Relaxed structures from a DFT study of the CsCl-type RuAl(110) / 12.7 Cl atoms per nm² / CsCl-type RuAl(110) junction

They can include metastable forms and reference structures, such as a clean host or a free molecule. Learned potentials proposed many of the starting structures, and made any amorphous part.

The stack (Al50Cl8Ru50), relaxed in r2SCAN under constraints:
108
Lattice="7.3069 0 0 2.4356 8.6113 0 0 0 38" pbc="T T F"
Ru 3.653 0 6.5
Al 6.089 0.861 6.5
Ru 1.218 1.722 6.5
Al 3.653 2.583 6.5
Ru 6.089 3.445 6.5
Al 1.218 4.306 6.5
Ru 3.653 5.167 6.5
Al 6.089 6.028 6.5
Ru 8.525 6.889 6.5
Al 3.653 7.75 6.5
Ru 0 0 8.609
Al 2.436 0.861 8.609
Ru 4.871 1.722 8.609
Al 7.307 2.583 8.609
Ru 2.436 3.445 8.609
Al 4.871 4.306 8.609
Ru 7.307 5.167 8.609
Al 2.436 6.028 8.609
Ru 4.871 6.889 8.609
Al 7.307 7.75 8.609
Al 6.092 0.858 10.697
Ru 1.21 1.72 10.707
Al 3.653 2.585 10.695
Ru 6.097 3.45 10.707
Al 8.522 4.312 10.698
Ru 3.648 5.178 10.714
Al 6.087 6.027 10.701
Ru 8.525 6.891 10.725
Al 3.656 7.755 10.701
Ru 6.095 8.604 10.713
Al 2.462 0.858 12.822
Ru 4.887 1.725 12.781
Al 7.307 2.587 12.82
Ru 2.42 3.449 12.781
Al 4.846 4.316 12.823
Ru 7.305 5.184 12.811
Ru 4.871 6.893 12.813
Ru 2.437 8.602 12.81
Al 2.433 6.017 12.853
Al 7.31 7.768 12.852
Al 6.167 0.982 14.816
Al 3.654 2.589 14.77
Al 8.449 4.197 14.817
Al 6.101 6.108 14.823
Al 3.644 7.683 14.825
Ru 1.305 1.692 14.899
Ru 6.002 3.486 14.9
Ru 8.525 6.897 15.012
Ru 3.677 0.044 15.076
Ru 3.63 5.133 15.076
Cl 1.856 0.179 16.81
Cl 5.454 5.009 16.804
Cl 1.815 5.269 16.781
Cl 7.927 8.53 16.779
Cl 3.587 3.815 19.815
Cl 7.258 4.076 19.845
Cl 6.063 7.337 19.844
Cl 2.425 7.596 19.821
Ru 1.766 3.95 21.548
Ru 4.249 7.473 21.549
Ru 6.661 5.709 21.613
Ru 6.747 0.509 21.724
Ru 4.138 2.302 21.726
Al 6.583 3.013 21.809
Al 4.234 4.923 21.8
Al 9.085 6.498 21.802
Al 6.737 8.409 21.807
Al 1.789 1.406 21.855
Ru 3.022 0.545 23.844
Al 5.442 1.406 23.805
Ru 7.863 2.268 23.844
Al 2.98 3.136 23.802
Ru 5.44 4.003 23.815
Al 7.875 4.836 23.773
Ru 3.007 5.712 23.812
Al 5.445 6.588 23.772
Ru 7.879 7.421 23.814
Al 3.032 8.289 23.802
Ru 6.652 0.543 25.918
Al 1.789 1.408 25.93
Ru 4.232 2.273 25.918
Al 6.657 3.135 25.927
Ru 1.783 4.001 25.911
Al 4.222 4.85 25.924
Ru 6.66 5.714 25.9
Al 9.098 6.577 25.924
Ru 4.23 7.426 25.911
Al 6.662 8.292 25.927
Ru 3.006 0.548 28.016
Al 5.442 1.409 28.016
Ru 7.878 2.271 28.016
Al 3.006 3.132 28.016
Ru 5.442 3.993 28.016
Al 7.878 4.854 28.016
Ru 3.006 5.715 28.016
Al 5.442 6.576 28.016
Ru 7.878 7.437 28.016
Al 3.006 8.298 28.016
Ru 6.66 0.548 30.125
Al 1.788 1.409 30.125
Ru 4.224 2.271 30.125
Al 6.66 3.132 30.125
Ru 1.788 3.993 30.125
Al 4.224 4.854 30.125
Ru 6.66 5.715 30.125
Al 9.095 6.576 30.125
Ru 4.224 7.437 30.125
Al 6.66 8.298 30.125

The stack (Al50Cl8Ru50), relaxed in r2SCAN under constraints:
108
Lattice="7.3069 0 0 2.4356 8.6113 0 0 0 38" pbc="T T F"
Ru 3.653 0 6.5
Al 6.089 0.861 6.5
Ru 1.218 1.722 6.5
Al 3.653 2.583 6.5
Ru 6.089 3.445 6.5
Al 1.218 4.306 6.5
Ru 3.653 5.167 6.5
Al 6.089 6.028 6.5
Ru 8.525 6.889 6.5
Al 3.653 7.75 6.5
Ru 0 0 8.609
Al 2.436 0.861 8.609
Ru 4.871 1.722 8.609
Al 7.307 2.583 8.609
Ru 2.436 3.445 8.609
Al 4.871 4.306 8.609
Ru 7.307 5.167 8.609
Al 2.436 6.028 8.609
Ru 4.871 6.889 8.609
Al 7.307 7.75 8.609
Al 6.088 0.861 10.695
Ru 1.224 1.726 10.707
Al 3.65 2.588 10.698
Ru 6.082 3.454 10.714
Al 8.521 4.303 10.701
Ru 3.652 5.167 10.726
Al 6.09 6.03 10.701
Ru 8.529 6.879 10.714
Al 3.655 7.745 10.698
Ru 6.08 8.607 10.707
Al 2.434 0.861 12.821
Ru 4.854 1.723 12.782
Al 7.278 2.59 12.824
Ru 2.431 3.457 12.812
Ru 7.304 5.166 12.814
Ru 4.87 6.875 12.812
Al 7.33 7.743 12.823
Ru 2.449 8.61 12.782
Al 4.866 4.29 12.854
Al 2.436 6.041 12.855
Al 6.086 0.861 14.771
Al 3.574 2.469 14.82
Al 8.53 4.377 14.827
Al 6.075 5.952 14.825
Al 3.727 7.864 14.817
Ru 1.128 1.757 14.902
Ru 6.172 8.576 14.901
Ru 3.65 5.164 15.014
Ru 6.062 3.404 15.082
Ru 8.542 6.927 15.075
Cl 7.885 3.27 16.815
Cl 4.246 3.534 16.788
Cl 3.047 6.797 16.776
Cl 6.716 7.057 16.806
Cl 1.062 0.521 19.815
Cl 4.73 0.784 19.789
Cl 8.335 5.609 19.797
Cl 4.696 5.87 19.826
Ru 6.553 0.651 21.522
Ru 6.508 5.739 21.527
Ru 4.094 7.503 21.589
Ru 4.18 2.298 21.701
Ru 1.572 4.09 21.702
Al 1.734 1.587 21.783
Al 6.529 3.194 21.832
Al 4.017 4.802 21.786
Al 8.975 6.714 21.778
Al 6.52 8.289 21.776
Al 5.307 6.625 23.748
Al 2.878 8.376 23.749
Ru 2.876 0.598 23.791
Al 5.336 1.465 23.779
Ru 7.761 2.332 23.821
Al 2.874 3.194 23.782
Ru 5.295 4.055 23.821
Al 7.72 4.923 23.78
Ru 2.873 5.791 23.792
Ru 7.746 7.5 23.789
Ru 6.532 0.601 25.889
Al 1.658 1.466 25.905
Ru 4.084 2.328 25.896
Al 6.527 3.193 25.908
Ru 1.663 4.059 25.896
Al 4.089 4.921 25.905
Ru 6.521 5.786 25.889
Al 8.96 6.636 25.902
Ru 4.091 7.499 25.877
Al 6.529 8.363 25.902
Ru 2.872 0.61 27.994
Al 5.308 1.471 27.994
Ru 7.743 2.332 27.994
Al 2.872 3.193 27.994
Ru 5.308 4.054 27.994
Al 7.743 4.915 27.994
Ru 2.872 5.776 27.994
Al 5.308 6.638 27.994
Ru 7.743 7.499 27.994
Al 2.872 8.36 27.994
Ru 6.525 0.61 30.103
Al 1.654 1.471 30.103
Ru 4.09 2.332 30.103
Al 6.525 3.193 30.103
Ru 1.654 4.054 30.103
Al 4.09 4.915 30.103
Ru 6.525 5.776 30.103
Al 8.961 6.638 30.103
Ru 4.09 7.499 30.103
Al 6.525 8.36 30.103

The stack (Al50Cl8Ru50), relaxed in r2SCAN under constraints:
108
Lattice="7.3069 0 0 2.4356 8.6113 0 0 0 38" pbc="T T F"
Ru 3.653 0 6.5
Al 6.089 0.861 6.5
Ru 1.218 1.722 6.5
Al 3.653 2.583 6.5
Ru 6.089 3.445 6.5
Al 1.218 4.306 6.5
Ru 3.653 5.167 6.5
Al 6.089 6.028 6.5
Ru 8.525 6.889 6.5
Al 3.653 7.75 6.5
Ru 0 0 8.609
Al 2.436 0.861 8.609
Ru 4.871 1.722 8.609
Al 7.307 2.583 8.609
Ru 2.436 3.445 8.609
Al 4.871 4.306 8.609
Ru 7.307 5.167 8.609
Al 2.436 6.028 8.609
Ru 4.871 6.889 8.609
Al 7.307 7.75 8.609
Al 6.091 0.857 10.697
Ru 1.21 1.719 10.707
Al 3.653 2.584 10.694
Ru 6.096 3.449 10.707
Al 8.522 4.312 10.697
Ru 3.648 5.177 10.713
Al 6.087 6.026 10.7
Ru 8.525 6.89 10.725
Al 3.655 7.754 10.7
Ru 6.095 8.603 10.713
Al 2.461 0.856 12.822
Ru 4.886 1.723 12.78
Al 7.307 2.585 12.821
Ru 2.42 3.447 12.78
Al 4.845 4.314 12.822
Ru 7.305 5.181 12.81
Ru 4.871 6.891 12.812
Ru 2.437 8.6 12.81
Al 2.432 6.015 12.852
Al 7.309 7.767 12.852
Al 6.165 0.978 14.816
Al 3.653 2.586 14.769
Al 8.448 4.193 14.817
Al 6.099 6.104 14.823
Al 3.643 7.679 14.823
Ru 1.304 1.689 14.899
Ru 6.001 3.483 14.9
Ru 8.524 6.891 15.01
Ru 3.675 0.043 15.076
Ru 3.629 5.129 15.076
Cl 1.848 0.17 16.807
Cl 5.454 5.005 16.806
Cl 1.813 5.265 16.782
Cl 7.926 8.521 16.778
Cl 7.247 4.657 20.039
Cl 6.077 8.434 20.04
Cl 3.604 4.919 20.067
Cl 2.411 8.175 20.064
Ru 5.42 4.786 21.77
Ru 3.007 6.549 21.836
Ru 7.903 8.31 21.769
Ru 3.094 1.345 21.945
Ru 7.791 3.139 21.947
Al 0.648 0.635 22.029
Al 2.93 3.85 22.03
Al 7.888 5.761 22.022
Al 5.432 7.335 22.023
Al 5.443 2.242 22.077
Al 4.25 0.513 24.023
Al 1.789 2.242 24.025
Al 6.634 3.972 24.024
Ru 1.787 4.839 24.036
Al 4.221 5.672 23.993
Ru 6.66 6.548 24.034
Al 9.098 7.424 23.993
Ru 4.226 8.258 24.035
Ru 6.675 1.381 24.065
Ru 4.209 3.104 24.065
Al 0.573 0.516 26.148
Ru 2.999 1.378 26.139
Ru 7.885 3.109 26.139
Al 3.004 3.971 26.148
Ru 5.436 4.836 26.132
Al 7.875 5.685 26.145
Ru 3.006 6.549 26.121
Al 5.444 7.413 26.145
Ru 7.883 8.262 26.132
Al 5.442 2.243 26.151
Al 4.224 0.522 28.236
Ru 6.659 1.383 28.236
Al 1.788 2.244 28.236
Ru 4.224 3.105 28.236
Al 6.659 3.967 28.236
Ru 1.788 4.828 28.236
Al 4.224 5.689 28.236
Ru 6.659 6.55 28.236
Al 9.095 7.411 28.236
Ru 4.224 8.272 28.236
Al 0.57 0.522 30.345
Ru 3.006 1.383 30.345
Al 5.442 2.244 30.345
Ru 7.877 3.105 30.345
Al 3.006 3.967 30.345
Ru 5.442 4.828 30.345
Al 7.877 5.689 30.345
Ru 3.006 6.55 30.345
Al 5.442 7.411 30.345
Ru 7.877 8.272 30.345

The stack (Al50Cl8Ru50), relaxed in r2SCAN under constraints:
108
Lattice="7.3069 0 0 2.4356 8.6113 0 0 0 38" pbc="T T F"
Ru 3.653 0 6.5
Al 6.089 0.861 6.5
Ru 1.218 1.722 6.5
Al 3.653 2.583 6.5
Ru 6.089 3.445 6.5
Al 1.218 4.306 6.5
Ru 3.653 5.167 6.5
Al 6.089 6.028 6.5
Ru 8.525 6.889 6.5
Al 3.653 7.75 6.5
Ru 0 0 8.609
Al 2.436 0.861 8.609
Ru 4.871 1.722 8.609
Al 7.307 2.583 8.609
Ru 2.436 3.445 8.609
Al 4.871 4.306 8.609
Ru 7.307 5.167 8.609
Al 2.436 6.028 8.609
Ru 4.871 6.889 8.609
Al 7.307 7.75 8.609
Ru 3.654 0.005 10.723
Al 6.08 0.868 10.693
Ru 1.225 1.715 10.716
Al 3.655 2.581 10.71
Ru 6.088 3.438 10.713
Al 1.235 4.29 10.689
Ru 3.656 5.164 10.713
Al 6.079 6.031 10.696
Ru 8.515 6.886 10.715
Al 3.652 7.744 10.698
Ru 7.273 0.007 12.768
Ru 4.864 1.718 12.832
Al 7.334 2.563 12.824
Ru 2.455 3.444 12.828
Al 4.866 4.333 12.819
Ru 7.333 5.144 12.752
Al 2.465 6.024 12.846
Ru 4.875 6.901 12.813
Al 7.288 7.749 12.84
Al 2.43 0.873 12.874
Al 3.717 2.691 14.841
Al 1.235 4.27 14.805
Al 6.165 5.971 14.777
Al 3.585 7.809 14.771
Al 6.025 0.752 14.86
Ru 6.157 3.436 14.863
Ru 8.569 6.865 14.913
Ru 3.688 5.239 15.039
Ru 6.026 8.575 15.001
Ru 1.158 1.716 15.077
Cl 4.994 6.789 16.699
Cl 3.025 1.626 16.766
Cl 6.656 2.023 16.816
Cl 1.922 5.303 16.806
Cl 1.439 3.026 19.925
Cl 5.101 3.291 19.899
Cl 8.709 8.119 19.893
Cl 5.067 8.382 19.935
Ru 6.931 3.158 21.628
Ru 6.886 8.245 21.631
Ru 2.036 1.4 21.697
Ru 4.559 4.804 21.807
Ru 1.95 6.6 21.805
Al 6.917 0.608 21.881
Al 4.463 2.184 21.883
Al 2.113 4.096 21.888
Al 6.908 5.701 21.937
Al 4.395 7.308 21.893
Al 3.252 0.52 23.854
Ru 5.69 1.396 23.894
Al 0.821 2.272 23.855
Ru 3.256 3.105 23.896
Al 5.717 3.972 23.884
Ru 8.142 4.84 23.926
Al 3.254 5.702 23.886
Ru 5.675 6.563 23.926
Al 8.1 7.431 23.884
Ru 3.253 8.299 23.896
Al 6.906 0.531 26.006
Ru 2.037 1.395 25.982
Al 4.475 2.259 26.006
Ru 6.914 3.108 25.993
Al 2.039 3.973 26.01
Ru 4.465 4.835 26
Al 6.908 5.7 26.013
Ru 2.045 6.566 26
Al 4.47 7.428 26.009
Ru 6.903 8.293 25.993
Al 3.254 0.533 28.098
Ru 5.69 1.394 28.098
Al 0.819 2.255 28.098
Ru 3.254 3.116 28.098
Al 5.69 3.977 28.098
Ru 8.126 4.838 28.098
Al 3.254 5.699 28.098
Ru 5.69 6.56 28.098
Al 8.126 7.422 28.098
Ru 3.254 8.283 28.098
Al 6.908 0.533 30.207
Ru 2.036 1.394 30.207
Al 4.472 2.255 30.207
Ru 6.908 3.116 30.207
Al 2.036 3.977 30.207
Ru 4.472 4.838 30.207
Al 6.908 5.699 30.207
Ru 2.036 6.56 30.207
Al 4.472 7.422 30.207
Ru 6.908 8.283 30.207

The stack (Al50Cl8Ru50), relaxed in r2SCAN under constraints:
108
Lattice="7.3069 0 0 2.4356 8.6113 0 0 0 38" pbc="T T F"
Ru 3.653 0 6.5
Al 6.089 0.861 6.5
Ru 1.218 1.722 6.5
Al 3.653 2.583 6.5
Ru 6.089 3.445 6.5
Al 1.218 4.306 6.5
Ru 3.653 5.167 6.5
Al 6.089 6.028 6.5
Ru 8.525 6.889 6.5
Al 3.653 7.75 6.5
Ru 0 0 8.609
Al 2.436 0.861 8.609
Ru 4.871 1.722 8.609
Al 7.307 2.583 8.609
Ru 2.436 3.445 8.609
Al 4.871 4.306 8.609
Ru 7.307 5.167 8.609
Al 2.436 6.028 8.609
Ru 4.871 6.889 8.609
Al 7.307 7.75 8.609
Ru 3.662 0.005 10.707
Al 6.087 0.867 10.697
Ru 1.213 1.732 10.713
Al 3.652 2.581 10.7
Ru 6.089 3.445 10.725
Al 1.22 4.309 10.7
Ru 3.659 5.158 10.713
Al 6.091 6.023 10.697
Ru 8.517 6.885 10.707
Al 3.654 7.75 10.694
Ru 7.292 0.001 12.78
Al 2.41 0.869 12.822
Ru 4.871 1.736 12.81
Ru 2.436 3.445 12.812
Ru 7.308 5.155 12.81
Al 2.462 6.022 12.822
Ru 4.887 6.889 12.781
Al 7.307 7.751 12.822
Al 7.304 2.57 12.852
Al 4.875 4.321 12.853
Al 6.013 0.746 14.816
Al 3.665 2.659 14.822
Al 1.207 4.233 14.821
Al 6.166 6.144 14.818
Al 3.654 7.751 14.769
Ru 3.567 0.038 14.901
Ru 8.611 6.853 14.899
Ru 6.09 3.446 15.012
Ru 1.196 1.683 15.073
Ru 3.678 5.21 15.077
Cl 3.019 1.57 16.805
Cl 6.692 1.813 16.777
Cl 5.491 5.072 16.783
Cl 1.851 5.331 16.806
Cl 5.22 2.425 20.009
Cl 5.511 8.441 20.003
Cl 3.502 5.433 20.112
Cl 7.26 5.457 20.106
Ru 4.109 3.666 21.777
Ru 6.649 7.227 21.771
Ru 1.744 0.304 21.935
Ru 6.578 1.978 21.935
Ru 1.724 5.448 21.888
Al 4.161 1.14 22.1
Al 1.685 2.84 22.068
Al 6.552 4.539 22.104
Al 4.206 6.354 22.106
Al 9.072 8.052 22.068
Al 5.363 2.862 24.039
Al 2.928 4.581 24.049
Al 7.83 6.313 24.049
Al 5.395 8.032 24.038
Ru 5.376 0.275 24.101
Al 0.507 1.142 24.112
Ru 2.945 2.007 24.102
Ru 7.802 3.727 24.082
Ru 5.379 5.447 24.071
Ru 2.956 7.167 24.082
Ru 1.737 0.273 26.18
Al 4.161 1.141 26.194
Ru 6.585 2.009 26.18
Al 1.721 2.863 26.193
Ru 4.165 3.73 26.166
Al 6.601 4.586 26.191
Ru 1.726 5.447 26.175
Al 4.157 6.308 26.191
Ru 6.593 7.164 26.166
Al 9.036 8.031 26.194
Ru 5.379 0.281 28.279
Al 0.508 1.142 28.279
Ru 2.944 2.003 28.279
Al 5.379 2.864 28.279
Ru 7.815 3.725 28.279
Al 2.944 4.587 28.279
Ru 5.379 5.448 28.279
Al 7.815 6.309 28.279
Ru 2.944 7.17 28.279
Al 5.379 8.031 28.279
Ru 1.726 0.281 30.389
Al 4.161 1.142 30.389
Ru 6.597 2.003 30.389
Al 1.726 2.864 30.389
Ru 4.161 3.725 30.389
Al 6.597 4.587 30.389
Ru 1.726 5.448 30.389
Al 4.161 6.309 30.389
Ru 6.597 7.17 30.389
Al 9.033 8.031 30.389

The stack (Al50Cl8Ru50), relaxed in r2SCAN under constraints:
108
Lattice="7.3069 0 0 2.4356 8.6113 0 0 0 38" pbc="T T F"
Ru 3.653 0 6.5
Al 6.089 0.861 6.5
Ru 1.218 1.722 6.5
Al 3.653 2.583 6.5
Ru 6.089 3.445 6.5
Al 1.218 4.306 6.5
Ru 3.653 5.167 6.5
Al 6.089 6.028 6.5
Ru 8.525 6.889 6.5
Al 3.653 7.75 6.5
Ru 0 0 8.609
Al 2.436 0.861 8.609
Ru 4.871 1.722 8.609
Al 7.307 2.583 8.609
Ru 2.436 3.445 8.609
Al 4.871 4.306 8.609
Ru 7.307 5.167 8.609
Al 2.436 6.028 8.609
Ru 4.871 6.889 8.609
Al 7.307 7.75 8.609
Ru 3.646 0.005 10.716
Al 6.098 0.853 10.693
Ru 1.218 1.716 10.724
Al 3.654 2.587 10.698
Ru 6.099 3.446 10.715
Al 1.228 4.301 10.696
Ru 3.651 5.167 10.713
Al 6.072 6.041 10.689
Ru 8.526 6.894 10.712
Al 3.651 7.751 10.71
Ru 0.008 0.002 12.832
Ru 4.906 1.711 12.768
Al 7.326 2.582 12.841
Ru 2.432 3.43 12.814
Al 4.843 4.305 12.846
Ru 7.282 5.187 12.751
Al 2.44 5.999 12.816
Ru 4.852 6.886 12.827
Al 7.282 7.767 12.824
Al 2.443 0.846 12.875
Al 3.723 2.52 14.772
Al 8.446 4.357 14.78
Al 6.074 6.06 14.801
Al 3.591 7.641 14.838
Al 6.156 0.965 14.863
Ru 6.045 3.464 14.915
Ru 8.46 6.892 14.865
Ru 1.283 1.754 15.004
Ru 3.613 5.093 15.035
Ru 3.722 0.001 15.076
Cl 2.311 3.531 16.702
Cl 1.87 0.087 16.759
Cl 5.362 5.029 16.792
Cl 7.964 8.296 16.825
Cl 4.6 2.253 19.614
Cl 7.201 5.519 19.647
Cl 0.951 1.85 19.68
Cl 2.945 7.016 19.737
Ru 1.537 0.183 21.435
Ru 6.406 1.935 21.363
Ru 1.643 5.455 21.404
Ru 6.518 7.084 21.524
Al 3.972 0.972 21.576
Al 1.665 2.907 21.601
Ru 4.103 3.656 21.574
Al 6.488 4.488 21.638
Al 4.117 6.191 21.659
Al 8.84 8.028 21.667
Al 0.378 1.09 23.565
Ru 2.812 1.935 23.607
Al 5.281 2.781 23.615
Ru 7.71 3.662 23.612
Al 2.816 4.549 23.623
Al 7.72 6.242 23.593
Ru 2.824 7.118 23.625
Al 5.237 7.966 23.598
Ru 5.221 0.225 23.671
Ru 5.281 5.361 23.688
Ru 1.602 0.22 25.715
Al 4.029 1.084 25.746
Ru 6.481 1.931 25.723
Al 1.604 2.797 25.729
Ru 4.037 3.654 25.727
Al 6.49 4.506 25.75
Ru 1.604 5.381 25.726
Al 4.027 6.247 25.743
Ru 6.464 7.102 25.724
Al 8.908 7.96 25.741
Ru 5.255 0.213 27.83
Al 0.384 1.075 27.83
Ru 2.82 1.936 27.83
Al 5.255 2.797 27.83
Ru 7.691 3.658 27.83
Al 2.82 4.519 27.83
Ru 5.255 5.38 27.83
Al 7.691 6.241 27.83
Ru 2.82 7.102 27.83
Al 5.255 7.964 27.83
Ru 1.602 0.213 29.939
Al 4.037 1.075 29.939
Ru 6.473 1.936 29.939
Al 1.602 2.797 29.939
Ru 4.038 3.658 29.939
Al 6.473 4.519 29.939
Ru 1.602 5.38 29.939
Al 4.038 6.241 29.939
Ru 6.473 7.102 29.939
Al 8.909 7.964 29.939

The stack (Al50Cl8Ru50), relaxed in r2SCAN under constraints:
108
Lattice="7.3069 0 0 2.4356 8.6113 0 0 0 38" pbc="T T F"
Ru 3.653 0 6.5
Al 6.089 0.861 6.5
Ru 1.218 1.722 6.5
Al 3.653 2.583 6.5
Ru 6.089 3.445 6.5
Al 1.218 4.306 6.5
Ru 3.653 5.167 6.5
Al 6.089 6.028 6.5
Ru 8.525 6.889 6.5
Al 3.653 7.75 6.5
Ru 0 0 8.609
Al 2.436 0.861 8.609
Ru 4.871 1.722 8.609
Al 7.307 2.583 8.609
Ru 2.436 3.445 8.609
Al 4.871 4.306 8.609
Ru 7.307 5.167 8.609
Al 2.436 6.028 8.609
Ru 4.871 6.889 8.609
Al 7.307 7.75 8.609
Ru 3.648 0.01 10.714
Al 6.087 0.859 10.701
Ru 1.218 1.723 10.725
Al 3.656 2.587 10.701
Ru 6.095 3.436 10.714
Al 1.221 4.301 10.697
Ru 3.646 5.163 10.707
Al 6.089 6.028 10.694
Ru 8.533 6.894 10.707
Al 3.651 7.756 10.697
Ru 7.307 0.015 12.81
Ru 4.872 1.723 12.813
Ru 2.437 3.432 12.811
Al 4.898 4.299 12.823
Ru 7.323 5.167 12.781
Al 2.436 6.029 12.821
Ru 4.856 6.891 12.78
Al 7.281 7.758 12.822
Al 2.433 0.848 12.854
Al 7.31 2.599 12.853
Al 6.1 0.936 14.823
Al 3.645 2.512 14.824
Al 1.295 4.422 14.819
Al 6.09 6.029 14.769
Al 3.578 7.637 14.817
Ru 3.74 5.132 14.9
Ru 8.44 6.927 14.899
Ru 1.218 1.725 15.013
Ru 6.115 3.486 15.077
Ru 6.066 8.572 15.076
Cl 1.817 0.098 16.782
Cl 7.929 3.353 16.786
Cl 4.293 3.612 16.808
Cl 7.889 8.45 16.807
Cl 3.73 2.752 20.418
Cl 5.881 5.346 20.42
Cl 4.156 8.353 20.529
Cl 7.917 8.379 20.528
Ru 4.87 1.538 22.19
Ru 4.765 6.585 22.193
Ru 2.381 8.367 22.309
Ru 2.403 3.222 22.355
Ru 7.233 4.899 22.355
Al 2.427 0.662 22.525
Al 7.295 2.363 22.488
Al 4.818 4.061 22.518
Al 2.341 5.759 22.49
Al 7.207 7.459 22.525
Al 6.052 0.622 24.469
Ru 1.178 1.476 24.503
Al 3.616 2.341 24.459
Ru 6.034 3.196 24.521
Al 1.164 4.062 24.531
Ru 3.603 4.927 24.522
Al 6.02 5.783 24.459
Ru 8.459 6.648 24.502
Al 3.585 7.501 24.468
Ru 6.036 8.368 24.492
Al 2.38 0.618 26.612
Ru 4.815 1.475 26.586
Al 7.259 2.341 26.614
Ru 2.395 3.195 26.601
Al 4.819 4.063 26.614
Ru 7.243 4.931 26.601
Al 2.379 5.785 26.614
Ru 4.822 6.652 26.586
Al 7.259 7.508 26.612
Ru 2.384 8.369 26.595
Al 6.038 0.62 28.7
Ru 1.167 1.481 28.7
Al 3.602 2.342 28.7
Ru 6.038 3.204 28.7
Al 1.167 4.065 28.7
Ru 3.602 4.926 28.7
Al 6.038 5.787 28.7
Ru 8.474 6.648 28.7
Al 3.602 7.509 28.7
Ru 6.038 8.37 28.7
Al 2.385 0.62 30.81
Ru 4.82 1.481 30.81
Al 7.256 2.342 30.81
Ru 2.385 3.204 30.81
Al 4.82 4.065 30.81
Ru 7.256 4.926 30.81
Al 2.385 5.787 30.81
Ru 4.82 6.648 30.81
Al 7.256 7.509 30.81
Ru 2.385 8.37 30.81

The stack (Al50Cl8Ru50), relaxed in r2SCAN under constraints:
108
Lattice="7.3069 0 0 2.4356 8.6113 0 0 0 38" pbc="T T F"
Ru 3.653 0 6.5
Al 6.089 0.861 6.5
Ru 1.218 1.722 6.5
Al 3.653 2.583 6.5
Ru 6.089 3.445 6.5
Al 1.218 4.306 6.5
Ru 3.653 5.167 6.5
Al 6.089 6.028 6.5
Ru 8.525 6.889 6.5
Al 3.653 7.75 6.5
Ru 0 0 8.609
Al 2.436 0.861 8.609
Ru 4.871 1.722 8.609
Al 7.307 2.583 8.609
Ru 2.436 3.445 8.609
Al 4.871 4.306 8.609
Ru 7.307 5.167 8.609
Al 2.436 6.028 8.609
Ru 4.871 6.889 8.609
Al 7.307 7.75 8.609
Al 6.091 0.857 10.697
Ru 1.21 1.719 10.707
Al 3.653 2.584 10.694
Ru 6.097 3.45 10.707
Al 8.522 4.312 10.697
Ru 3.648 5.177 10.713
Al 6.087 6.026 10.701
Ru 8.525 6.89 10.724
Al 3.656 7.754 10.7
Ru 6.095 8.603 10.713
Al 2.462 0.856 12.821
Ru 4.887 1.724 12.78
Al 7.307 2.586 12.821
Ru 2.42 3.447 12.78
Al 4.845 4.315 12.822
Ru 7.306 5.182 12.81
Ru 4.871 6.891 12.812
Ru 2.437 8.6 12.81
Al 2.433 6.015 12.852
Al 7.31 7.767 12.852
Al 6.167 0.98 14.815
Al 3.654 2.586 14.768
Al 8.448 4.193 14.818
Al 6.1 6.105 14.822
Al 3.643 7.679 14.823
Ru 1.305 1.688 14.899
Ru 6.003 3.484 14.9
Ru 8.525 6.891 15.01
Ru 3.677 0.044 15.075
Ru 3.628 5.129 15.076
Cl 1.853 0.169 16.808
Cl 5.453 5.008 16.806
Cl 1.814 5.266 16.783
Cl 7.928 8.522 16.777
Cl 1.823 4.204 20.453
Cl 5.491 4.461 20.484
Cl 4.297 7.717 20.478
Cl 7.965 7.976 20.454
Ru 7.306 4.329 22.186
Ru 2.483 7.855 22.185
Ru 4.894 6.092 22.251
Al 2.534 0.179 22.443
Ru 4.98 0.888 22.361
Ru 2.371 2.684 22.362
Al 4.816 3.393 22.445
Al 2.468 5.304 22.437
Al 7.319 6.879 22.438
Al 7.329 1.786 22.492
Al 6.137 0.058 24.439
Al 3.676 1.787 24.44
Al 1.214 3.516 24.44
Al 6.108 5.217 24.409
Ru 8.547 6.093 24.448
Al 3.679 6.968 24.409
Ru 1.256 0.925 24.48
Ru 6.096 2.649 24.481
Ru 3.674 4.384 24.451
Ru 6.112 7.802 24.451
Ru 7.323 4.381 26.548
Ru 4.893 6.094 26.536
Ru 2.463 7.806 26.548
Al 2.46 0.061 26.564
Ru 4.886 0.923 26.554
Al 7.329 1.788 26.566
Ru 2.466 2.653 26.554
Al 4.891 3.515 26.564
Al 2.456 5.23 26.56
Al 7.331 6.957 26.56
Al 6.111 0.067 28.651
Ru 1.24 0.928 28.651
Al 3.676 1.789 28.651
Ru 6.111 2.65 28.651
Al 1.24 3.511 28.651
Ru 3.676 4.372 28.651
Al 6.111 5.233 28.651
Ru 8.547 6.094 28.651
Al 3.676 6.956 28.651
Ru 6.111 7.817 28.651
Al 2.458 0.067 30.761
Ru 4.893 0.928 30.761
Al 7.329 1.789 30.761
Ru 2.458 2.65 30.761
Al 4.893 3.511 30.761
Ru 7.329 4.372 30.761
Al 2.458 5.233 30.761
Ru 4.893 6.094 30.761
Al 7.329 6.956 30.761
Ru 2.458 7.817 30.761
